Relaxed crystal structures

TlBiO2 (R-3m), relaxed in r2SCAN+rVV10:
{"group": "R-3m", "cell": {"a": 3.599, "c": 19.186}, "sites": [["Tl", "3a", 0, 0, 0], ["Bi", "3b", 0, 0, 0.5], ["O", "6c", 0, 0, 0.2306]]}

CsTlO2 (I-42d), relaxed in r2SCAN+rVV10:
{"group": "I-42d", "cell": {"a": 6.561, "c": 7.904}, "sites": [["Tl", "4a", 0, 0, 0], ["Cs", "4b", 0, 0, 0.5], ["O", "8d", 0.1506, 0.25, 0.125]]}

CsTlO2 (P41212), relaxed in r2SCAN+rVV10:
{"group": "P4_12_12", "cell": {"a": 5.868, "c": 9.757}, "sites": [["Tl", "4a", 0.258, 0.258, 0], ["Cs", "4a", 0.749, 0.749, 0], ["O", "8b", 0.2547, 0.1345, 0.1989]]}
